Relaxed structures from a DFT study of a Si dangling bond (backed by two N and one O) near the interface of Si2N2O on Si(001)

They can include metastable forms and reference structures, such as a clean host or a free molecule. Learned potentials proposed many of the starting structures, and made any amorphous part.

A reaction's end (H10N50O26Si161), relaxed in r2SCAN:
247
Lattice="11.5491 0 0 0 11.5491 0 -0.0578 0.2343 28.0609" pbc="T T T"
O 7.375 7.46 0.105
H 3.325 9.804 0.145
N 11.282 0.255 0.187
N 3.482 3.331 0.372
Si 9.482 3.919 0.715
Si 6.52 11.471 0.674
Si 1.34 0.359 0.896
Si 5.088 3.688 0.929
Si 5.908 7.576 0.87
Si 1.365 7.781 0.905
Si 9.663 0.102 0.998
Si 10.476 7.81 0.991
Si 2.053 4.036 1.138
Si 5.797 1.795 2.105
Si 9.623 5.87 2.08
Si 5.928 9.618 2.079
Si 1.848 9.826 2.065
Si 5.597 5.682 2.21
Si 9.497 2.07 2.251
Si 9.731 9.669 2.252
Si 1.655 2.103 2.412
Si 1.921 5.993 2.363
Si 3.869 9.752 3.376
Si 3.79 1.913 3.485
Si 7.651 5.8 3.46
Si 7.603 1.984 3.595
Si 11.472 5.777 3.598
Si 7.753 9.605 3.558
Si 0.053 9.744 3.635
Si 11.339 2.039 3.737
Si 3.822 5.926 3.692
Si 3.822 3.877 4.869
Si 7.663 3.926 4.907
Si 7.668 7.698 4.914
Si 11.516 7.759 4.926
Si 3.851 7.894 4.916
Si 3.814 11.588 4.883
Si 7.68 11.57 4.904
Si 11.491 0.078 5.017
Si 11.466 3.943 5.044
Si 1.911 0.067 6.293
Si 5.743 0.056 6.254
Si 1.917 3.888 6.269
Si 5.731 3.934 6.251
Si 9.535 3.927 6.34
Si 9.587 7.743 6.302
Si 1.911 7.779 6.274
Si 5.754 7.798 6.299
Si 9.559 11.59 6.334
Si 5.751 2.004 7.607
Si 1.928 5.82 7.611
Si 5.722 5.837 7.637
Si 1.913 1.991 7.65
Si 9.57 1.988 7.668
Si 9.574 5.832 7.691
Si 1.888 9.694 7.655
Si 5.752 9.72 7.662
Si 9.566 9.671 7.685
Si 3.838 2.016 8.992
Si 7.646 2.001 9.013
Si 11.521 1.992 8.995
Si 0.001 5.794 8.98
Si 3.812 5.811 9.014
Si 7.638 5.827 9.027
Si 3.82 9.709 9.019
Si 11.521 9.684 9.02
Si 7.647 9.715 9.054
Si -0.001 7.715 10.32
Si 3.818 7.748 10.331
Si 3.831 0.12 10.365
Si 7.653 0.113 10.406
Si 11.526 0.086 10.363
Si -0.012 3.891 10.395
Si 3.811 3.897 10.415
Si 7.653 3.895 10.411
Si 7.636 7.758 10.357
Si 9.607 7.721 11.632
Si 9.608 0.099 11.724
Si 1.909 0.157 11.722
Si 5.715 7.717 11.708
Si 1.912 7.751 11.693
Si 5.722 0.121 11.772
Si 1.888 3.891 11.812
Si 5.728 3.874 11.791
Si 9.605 3.885 11.759
Si 9.621 9.648 12.941
Si 1.904 9.735 12.951
Si 5.694 9.669 12.984
Si 5.745 5.807 13.114
Si 1.92 5.863 13.113
Si 9.57 5.851 13.053
Si 9.652 1.975 13.174
Si 1.888 1.99 13.26
Si 5.718 2.003 13.255
Si 7.667 9.535 14.203
Si 3.773 9.69 14.336
Si -0.003 9.817 14.272
Si 11.489 5.98 14.382
Si 7.733 1.932 14.527
Si 3.851 5.79 14.509
Si 7.676 5.769 14.468
Si 3.789 1.98 14.707
Si 11.513 2.032 14.685
Si 7.664 11.36 15.591
Si 7.6 7.742 15.731
Si 3.781 7.794 15.715
Si -0.023 7.986 15.655
Si 0 4.18 15.843
Si 7.824 3.882 15.902
Si 3.801 11.436 15.904
Si 11.437 11.486 15.932
Si 3.811 3.994 16.09
Si 9.56 8.211 16.904
Si 5.851 10.688 16.893
Si 1.853 7.855 17.064
Si 5.653 8.171 17.061
Si 5.905 3.665 17.23
Si 1.827 11.101 17.241
Si 9.371 11.113 17.165
Si 9.741 4.411 17.32
Si 1.798 4.633 17.32
O 9.297 1.002 17.999
N 1.683 6.294 18.016
N 1.905 9.436 17.954
N 9.11 9.581 18.049
N 6.104 2.191 18.263
H 10.083 3.34 18.28
O 5.325 7.261 18.431
O 1.487 3.501 18.487
Si 9.772 6.573 18.462
N 1.935 0.658 18.584
N 6.321 4.689 18.626
Si 6.174 0.493 18.722
N 8.264 7.146 19.092
Si 1.729 2.198 19.413
Si 5.509 5.971 19.422
Si 8.868 1.45 19.487
Si 6.659 3.26 19.51
Si 8.309 8.842 19.476
N 11.022 7.04 19.642
N 4.873 11.213 19.596
Si 3.328 0.339 19.684
Si 1.114 6.546 19.67
Si 1.659 9.443 19.656
N 7.514 0.47 19.874
N 3.381 2.047 19.94
H 7.921 6.667 19.919
O 6.825 9.379 19.92
N 8.26 3.01 19.972
N 4.109 5.131 19.987
O 0.083 9.648 20.003
N 2.111 7.9 20.317
O 10.138 1.145 20.444
Si 4.121 3.405 20.649
N 2.535 10.61 20.562
Si 10.854 8.403 20.714
Si 5.522 10.005 20.735
O 5.714 3.117 20.841
N 1.333 5.307 20.776
O 6.276 6.46 20.833
N 0.814 2.474 20.932
N 9.235 8.784 20.944
Si 2.995 5.462 21.231
N 4.738 8.579 21.412
Si 7.507 0.327 21.591
Si 10.868 2.02 21.608
Si 8.459 3.253 21.689
O 10.071 3.458 21.802
Si 1.331 3.893 21.777
Si 3.086 8.119 21.776
N 3.051 3.866 21.857
N 6.042 11.117 21.983
H 7.726 4.433 22.128
Si 5.913 7.446 22.102
O -0.004 8.218 22.179
Si 2.425 10.787 22.229
N 8.72 10.97 22.345
N 8.045 1.762 22.49
N 3.056 6.575 22.505
Si 8.691 9.289 22.486
O 3.626 0.198 22.632
N 7.172 8.473 22.744
O 1.055 11.427 22.741
N 2.612 9.267 22.945
Si 5.129 0.315 23.191
N 10.768 1.374 23.226
Si 9.147 0.711 23.415
N 5.184 2.022 23.381
H 6.067 2.514 23.417
N 0.813 4.267 23.443
N 5.375 6.394 23.468
H 6.779 8.824 23.62
Si 11.123 8.097 23.74
Si 0.854 0.992 23.926
O 7.948 6.068 23.852
N 10.551 6.517 23.924
N 9.744 9.131 23.924
N 2.213 2.089 23.951
Si 3.77 5.944 23.977
Si 3.881 2.585 24.283
N 3.506 4.282 24.404
Si 11.322 5.113 24.432
Si 1.899 3.639 24.634
Si 6.531 5.986 24.607
Si 2.313 9.309 24.603
Si 9.218 5.963 24.803
N 0.926 8.265 24.83
N 5.375 11.358 24.8
O 2.066 10.89 24.933
N 8.501 11.569 24.912
N 9.864 4.366 25.001
H 5.272 10.399 25.104
O 6.537 4.489 25.23
Si 9.217 10.051 25.285
N 3.174 6.7 25.419
O 0.468 0.95 25.508
O 3.589 9.159 25.66
O 6.455 7.142 25.76
H 2.385 11.202 25.788
N 0.589 5.6 25.913
Si 1.491 7.004 25.881
N 4.101 2.063 25.968
Si 5.405 0.983 26.052
N 6.834 1.972 26.144
O 8.104 9.208 26.137
O 8.932 6.701 26.224
N 1.65 3.314 26.32
O 10.441 10.534 26.257
Si 8.212 0.983 26.372
N 9.713 1.77 26.362
Si 9.727 3.462 26.439
Si 10.92 0.543 26.566
Si 6.854 3.643 26.601
Si 7.719 7.715 26.606
Si 3.581 7.847 26.642
Si 2.922 2.466 27.138
Si 0.773 4.454 27.25
N 8.343 3.933 27.364
N 2.001 7.705 27.384
O 5.449 11.655 27.436
O 5.745 4.235 27.576
H 10.022 8.189 27.638
N 10.771 3.977 27.69
O 4.737 7.856 27.728
O 2.344 1.032 27.751
H 3.815 10.405 27.861
N 8.11 0.276 28.009

A reaction's end (H10N50O26Si161), relaxed in HSE06:
247
Lattice="11.5491 0 0 0 11.5491 0 -0.0578 0.2343 28.0609" pbc="T T T"
O 7.342 7.502 0.095
N 11.293 0.28 0.176
N 3.524 3.398 0.361
Si 9.509 3.903 0.728
Si 6.54 11.515 0.672
Si 1.387 0.239 0.83
Si 5.116 3.725 0.949
Si 5.886 7.648 0.867
Si 9.697 0.129 0.986
Si 1.377 7.71 0.976
Si 10.486 7.799 1.03
Si 2.073 3.991 1.16
Si 5.808 1.821 2.124
Si 9.626 5.859 2.097
Si 5.955 9.664 2.097
Si 1.882 9.779 2.107
Si 5.594 5.73 2.202
Si 9.519 2.069 2.273
Si 9.763 9.692 2.256
Si 1.663 2.014 2.374
Si 1.922 5.929 2.403
Si 3.9 9.752 3.403
Si 3.788 1.905 3.479
Si 7.648 5.817 3.461
Si 7.617 1.996 3.607
Si 11.465 5.768 3.622
Si 7.785 9.622 3.567
Si 11.372 2.038 3.738
Si 3.835 5.922 3.71
Si 0.074 9.739 3.656
Si 3.827 0.046 4.895
Si 3.832 3.866 4.87
Si 7.665 3.94 4.911
Si 7.68 7.71 4.918
Si 11.52 7.756 4.94
Si 3.865 7.892 4.931
Si 7.695 11.581 4.915
Si 11.506 0.081 5.026
Si 11.476 3.933 5.059
Si 1.923 0.07 6.302
Si 5.755 0.059 6.262
Si 1.93 3.891 6.275
Si 5.737 3.932 6.258
Si 9.539 3.931 6.344
Si 9.593 7.744 6.313
Si 1.919 7.782 6.281
Si 5.769 7.797 6.309
Si 9.572 11.596 6.342
Si 5.76 2.006 7.616
Si 1.937 5.822 7.616
Si 5.731 5.836 7.643
Si 1.921 1.995 7.657
Si 9.574 1.993 7.674
Si 9.579 5.833 7.698
Si 1.895 9.697 7.66
Si 5.759 9.722 7.668
Si 9.572 9.675 7.691
Si 3.845 2.021 8.997
Si 7.652 2.004 9.021
Si 11.526 1.999 8.998
Si 0.007 5.797 8.983
Si 3.819 5.815 9.018
Si 7.643 5.827 9.034
Si 3.826 9.713 9.022
Si 11.526 9.689 9.023
Si 7.654 9.719 9.058
Si 0.002 7.719 10.32
Si 3.821 7.753 10.332
Si -0.021 0.092 10.364
Si 3.834 0.124 10.367
Si 7.655 0.115 10.411
Si -0.009 3.896 10.399
Si 3.814 3.902 10.418
Si 7.656 3.898 10.419
Si 7.64 7.761 10.359
Si 9.611 7.724 11.632
Si 9.611 0.103 11.726
Si 1.909 0.162 11.721
Si 5.716 7.724 11.707
Si 1.913 7.756 11.692
Si 5.723 0.127 11.774
Si 1.89 3.895 11.814
Si 5.729 3.879 11.794
Si 9.609 3.89 11.763
Si 1.904 9.739 12.949
Si 9.623 9.651 12.942
Si 5.691 9.675 12.985
Si 5.742 5.816 13.112
Si 1.918 5.869 13.112
Si 9.571 5.857 13.055
Si 9.653 1.978 13.175
Si 1.885 1.993 13.258
Si 5.715 2.008 13.254
Si 7.666 9.54 14.197
Si 3.769 9.694 14.335
Si -0.002 9.824 14.273
Si 11.489 5.989 14.384
Si 7.73 1.939 14.522
Si 3.848 5.799 14.504
Si 7.672 5.779 14.462
Si 3.784 1.982 14.703
Si 11.512 2.035 14.686
Si 7.655 11.364 15.584
Si 3.773 7.801 15.716
Si 7.596 7.752 15.725
Si -0.026 7.996 15.658
Si -0.006 4.185 15.841
Si 7.813 3.892 15.893
Si 3.793 11.437 15.903
Si 11.434 11.49 15.934
Si 3.802 3.999 16.075
Si 9.552 8.226 16.901
Si 5.844 10.685 16.887
Si 1.847 7.862 17.072
Si 5.65 8.172 17.053
Si 5.892 3.665 17.218
Si 9.361 11.119 17.155
Si 9.726 4.427 17.305
Si 1.793 4.638 17.316
Si 1.824 11.102 17.25
O 9.282 1.003 17.993
N 1.681 6.297 18.015
N 1.899 9.443 17.967
N 9.105 9.592 18.04
N 6.083 2.191 18.251
H 10.048 3.357 18.271
O 5.325 7.256 18.418
O 1.494 3.498 18.478
Si 9.768 6.587 18.452
N 1.937 0.66 18.594
N 6.302 4.685 18.615
Si 6.158 0.495 18.714
N 8.262 7.162 19.083
Si 1.729 2.206 19.414
Si 5.5 5.969 19.413
Si 8.845 1.46 19.474
Si 6.637 3.257 19.496
Si 8.307 8.855 19.465
N 11.021 7.041 19.632
N 4.863 11.215 19.593
Si 3.32 0.341 19.692
Si 1.114 6.548 19.666
Si 1.661 9.447 19.669
N 7.494 0.483 19.866
H 7.905 6.683 19.903
O 6.826 9.396 19.92
N 3.37 2.047 19.959
N 8.239 3.017 19.954
N 4.105 5.127 19.985
O 0.09 9.645 20.031
N 2.114 7.898 20.313
O 10.122 1.173 20.427
N 2.535 10.619 20.584
Si 4.115 3.41 20.651
Si 10.85 8.393 20.712
Si 5.522 10.017 20.736
O 5.705 3.117 20.833
N 1.338 5.312 20.777
O 6.264 6.464 20.821
N 0.805 2.493 20.928
N 9.235 8.797 20.928
Si 2.997 5.468 21.229
N 4.741 8.589 21.412
Si 7.494 0.339 21.581
Si 10.84 2.068 21.574
Si 8.432 3.262 21.668
O 10.042 3.495 21.769
Si 1.336 3.903 21.784
Si 3.092 8.121 21.764
N 3.053 3.876 21.865
N 6.028 11.136 21.982
H 7.692 4.435 22.114
Si 5.912 7.448 22.095
O -0.035 8.172 22.181
Si 2.421 10.776 22.255
N 8.71 10.98 22.33
N 8.039 1.77 22.474
N 3.076 6.581 22.495
Si 8.686 9.297 22.467
N 7.176 8.467 22.731
O 3.614 11.707 22.726
O 1.078 11.444 22.798
N 2.582 9.241 22.933
Si 5.133 0.323 23.214
N 10.749 1.422 23.19
Si 9.137 0.72 23.397
N 5.164 2.032 23.373
H 6.044 2.526 23.402
N 0.804 4.272 23.441
N 5.384 6.397 23.469
H 6.809 8.778 23.629
Si 11.089 8.076 23.741
Si 0.808 1.089 23.864
O 7.948 6.055 23.877
N 9.731 9.134 23.904
N 2.199 2.129 23.951
Si 3.776 5.973 23.976
N 10.528 6.505 23.963
Si 3.873 2.61 24.291
N 3.496 4.318 24.422
Si 11.317 5.107 24.441
Si 6.527 5.978 24.62
Si 2.209 9.336 24.578
Si 1.894 3.679 24.661
Si 9.206 5.941 24.843
N 0.883 8.227 24.833
H 1.845 10.704 24.812
N 5.407 11.376 24.817
N 8.519 11.578 24.895
N 9.878 4.358 25.033
H 5.282 10.424 25.126
O 6.546 4.49 25.256
Si 9.199 10.046 25.268
O 0.547 0.72 25.416
N 3.193 6.778 25.405
O 3.461 9.276 25.701
O 6.429 7.134 25.769
N 0.659 5.549 25.895
Si 1.499 6.994 25.875
N 4.137 2.103 25.964
Si 5.43 1.002 26.064
N 6.876 1.97 26.139
O 8.073 9.197 26.092
N 9.804 1.734 26.311
N 1.652 3.269 26.332
O 8.901 6.69 26.252
O 10.394 10.489 26.279
Si 8.268 0.99 26.367
Si 10.991 0.46 26.542
Si 9.774 3.424 26.455
Si 6.891 3.63 26.614
Si 7.693 7.719 26.602
Si 3.556 7.928 26.637
H 2.408 10.708 26.831
Si 2.972 2.497 27.156
H 1.476 9.546 27.242
O 1.544 10.514 27.206
Si 0.802 4.425 27.269
N 8.387 3.877 27.375
N 1.974 7.717 27.393
O 5.449 11.684 27.454
O 5.818 4.232 27.616
N 10.798 3.972 27.705
O 4.702 8.019 27.731
H 10.049 8.16 27.67
O 2.462 1.112 27.853
N 8.138 0.309 28.007

A reaction's end (H10N50O26Si161), relaxed in HSE06:
247
Lattice="11.5491 0 0 0 11.5491 0 -0.0578 0.2343 28.0609" pbc="T T T"
O 7.361 7.47 0.094
N 11.281 0.251 0.182
H 3.372 9.792 0.213
N 3.485 3.321 0.381
Si 9.493 3.919 0.723
Si 6.525 11.483 0.675
Si 1.338 0.356 0.892
Si 5.085 3.681 0.947
Si 5.898 7.581 0.86
Si 1.358 7.773 0.906
Si 9.665 0.105 0.992
Si 10.47 7.807 1.009
Si 2.057 4.029 1.139
Si 5.799 1.793 2.124
Si 9.624 5.866 2.095
Si 5.926 9.623 2.076
Si 1.843 9.821 2.063
Si 5.593 5.687 2.212
Si 9.502 2.068 2.254
Si 9.731 9.676 2.256
Si 1.657 2.098 2.412
Si 1.919 5.988 2.365
Si 3.867 9.753 3.375
Si 3.789 1.909 3.489
Si 7.647 5.8 3.464
Si 7.61 1.986 3.603
Si 11.473 5.775 3.603
Si 7.751 9.606 3.558
Si 0.053 9.743 3.636
Si 11.341 2.038 3.741
Si 3.82 5.927 3.695
Si 3.821 3.876 4.868
Si 7.663 3.928 4.911
Si 7.666 7.699 4.915
Si 11.515 7.758 4.926
Si 3.848 7.896 4.917
Si 3.812 11.586 4.887
Si 7.68 11.568 4.907
Si 11.493 0.076 5.019
Si 11.468 3.942 5.049
Si 1.911 0.065 6.297
Si 5.742 0.055 6.254
Si 1.919 3.887 6.271
Si 5.729 3.933 6.252
Si 9.536 3.928 6.342
Si 9.586 7.743 6.302
Si 1.909 7.78 6.275
Si 5.752 7.798 6.299
Si 9.559 11.588 6.336
Si 5.75 2.003 7.608
Si 1.928 5.82 7.61
Si 5.721 5.837 7.637
Si 1.912 1.99 7.652
Si 9.569 1.987 7.668
Si 9.573 5.833 7.692
Si 1.887 9.693 7.657
Si 5.751 9.719 7.663
Si 9.565 9.669 7.686
Si 3.838 2.016 8.993
Si 7.645 2 9.012
Si 11.52 1.991 8.995
Si 0 5.793 8.98
Si 3.811 5.811 9.013
Si 7.636 5.826 9.027
Si 3.819 9.71 9.018
Si 11.519 9.684 9.02
Si 7.647 9.715 9.053
Si -0.002 7.714 10.319
Si 3.817 7.749 10.329
Si 3.83 0.12 10.364
Si 7.651 0.112 10.405
Si 11.525 0.086 10.362
Si -0.014 3.891 10.395
Si 3.809 3.897 10.414
Si 7.651 3.895 10.411
Si 7.635 7.757 10.356
Si 9.607 7.719 11.63
Si 9.606 0.098 11.723
Si 1.907 0.156 11.72
Si 1.911 7.75 11.691
Si 5.712 7.719 11.704
Si 5.72 0.122 11.77
Si 1.887 3.889 11.812
Si 5.726 3.874 11.789
Si 9.604 3.884 11.758
Si 9.622 9.646 12.939
Si 1.904 9.733 12.948
Si 5.692 9.67 12.983
Si 5.741 5.81 13.108
Si 1.918 5.862 13.111
Si 9.568 5.851 13.051
Si 9.651 1.973 13.172
Si 1.885 1.987 13.258
Si 5.715 2.003 13.252
Si 7.666 9.537 14.198
Si 3.771 9.687 14.334
Si -0.003 9.816 14.27
Si 11.487 5.98 14.38
Si 7.729 1.934 14.522
Si 3.849 5.789 14.504
Si 7.671 5.773 14.46
Si 3.786 1.976 14.703
Si 11.51 2.029 14.684
Si 7.66 11.36 15.587
Si 7.597 7.746 15.724
Si 3.776 7.792 15.714
Si -0.027 7.987 15.654
Si -0.004 4.178 15.84
Si 7.815 3.888 15.893
Si 3.798 11.43 15.902
Si 11.436 11.482 15.931
Si 3.808 3.991 16.081
Si 9.554 8.218 16.902
Si 5.849 10.681 16.89
Si 1.848 7.85 17.065
Si 5.652 8.165 17.054
Si 5.902 3.656 17.229
Si 1.828 11.093 17.246
Si 9.367 11.111 17.16
Si 9.729 4.421 17.305
Si 1.795 4.628 17.317
O 9.297 0.992 18.003
N 1.68 6.288 18.013
N 1.903 9.429 17.954
N 9.108 9.583 18.041
N 6.103 2.184 18.259
H 10.046 3.349 18.267
O 5.331 7.244 18.415
O 1.493 3.486 18.476
Si 9.771 6.581 18.455
N 1.943 0.648 18.59
N 6.316 4.675 18.624
Si 6.173 0.488 18.721
N 8.266 7.153 19.087
Si 1.733 2.193 19.414
Si 5.506 5.961 19.415
Si 8.864 1.444 19.487
Si 6.655 3.248 19.508
Si 8.311 8.847 19.469
N 11.022 7.036 19.635
N 4.877 11.211 19.594
Si 3.33 0.331 19.685
Si 1.113 6.541 19.666
Si 1.665 9.434 19.656
N 7.509 0.47 19.873
N 3.379 2.04 19.945
H 7.91 6.675 19.908
O 6.829 9.385 19.917
N 8.258 3.003 19.967
N 4.109 5.12 19.982
O 0.093 9.639 20.01
N 2.113 7.89 20.314
O 10.134 1.142 20.442
Si 4.12 3.402 20.645
N 2.552 10.594 20.562
Si 10.856 8.396 20.709
Si 5.527 10.008 20.736
O 5.711 3.11 20.837
N 1.336 5.302 20.772
O 6.268 6.458 20.824
N 0.812 2.474 20.926
N 9.24 8.791 20.934
Si 2.995 5.459 21.224
N 4.741 8.582 21.411
Si 7.507 0.326 21.59
Si 10.868 2.013 21.604
Si 8.462 3.242 21.681
O 10.071 3.448 21.797
Si 1.333 3.888 21.776
Si 3.09 8.12 21.768
N 3.051 3.866 21.855
N 6.042 11.12 21.985
H 7.73 4.421 22.124
Si 5.91 7.442 22.095
O -0.019 8.199 22.177
Si 2.431 10.781 22.229
N 8.714 10.966 22.346
N 8.05 1.755 22.485
N 3.071 6.575 22.492
Si 8.691 9.286 22.477
O 3.632 11.731 22.646
N 7.175 8.464 22.731
O 1.066 11.448 22.712
N 2.602 9.258 22.941
Si 5.133 0.315 23.199
N 10.771 1.363 23.218
Si 9.151 0.707 23.409
N 5.183 2.02 23.39
H 6.061 2.516 23.409
N 0.808 4.263 23.44
N 5.378 6.396 23.468
H 6.786 8.807 23.608
Si 11.112 8.09 23.737
Si 0.86 0.987 23.92
O 7.949 6.055 23.856
N 10.547 6.513 23.939
N 9.74 9.131 23.917
N 2.213 2.094 23.952
Si 3.771 5.947 23.969
Si 3.876 2.588 24.285
N 3.501 4.288 24.402
Si 11.32 5.108 24.433
Si 1.897 3.644 24.636
Si 6.533 5.997 24.612
Si 2.293 9.3 24.597
Si 9.214 5.958 24.813
N 0.912 8.258 24.828
N 5.383 11.365 24.809
O 2.024 10.883 24.906
N 8.51 11.578 24.911
N 9.867 4.368 25.013
H 5.262 10.413 25.12
O 6.535 4.516 25.263
Si 9.222 10.058 25.278
N 3.171 6.724 25.401
O 0.462 0.96 25.5
O 6.459 7.172 25.742
O 3.552 9.183 25.676
H 2.356 11.204 25.749
N 0.608 5.583 25.903
Si 1.489 7 25.873
N 4.103 2.071 25.968
Si 5.413 0.999 26.051
N 6.843 1.984 26.144
O 8.121 9.214 26.139
O 8.922 6.702 26.227
O 10.446 10.54 26.246
N 1.656 3.309 26.322
Si 8.217 0.989 26.374
N 9.716 1.774 26.369
Si 9.732 3.464 26.449
Si 10.92 0.546 26.561
Si 6.864 3.649 26.616
Si 7.72 7.726 26.6
Si 3.564 7.859 26.641
Si 2.924 2.463 27.142
Si 0.781 4.447 27.249
N 8.354 3.933 27.377
N 1.989 7.692 27.383
O 5.454 11.681 27.441
O 5.761 4.218 27.607
N 10.779 3.982 27.696
O 4.723 7.857 27.722
H 10.009 8.175 27.658
O 2.342 1.032 27.753
H 3.825 10.43 27.911
N 8.112 0.283 28.009
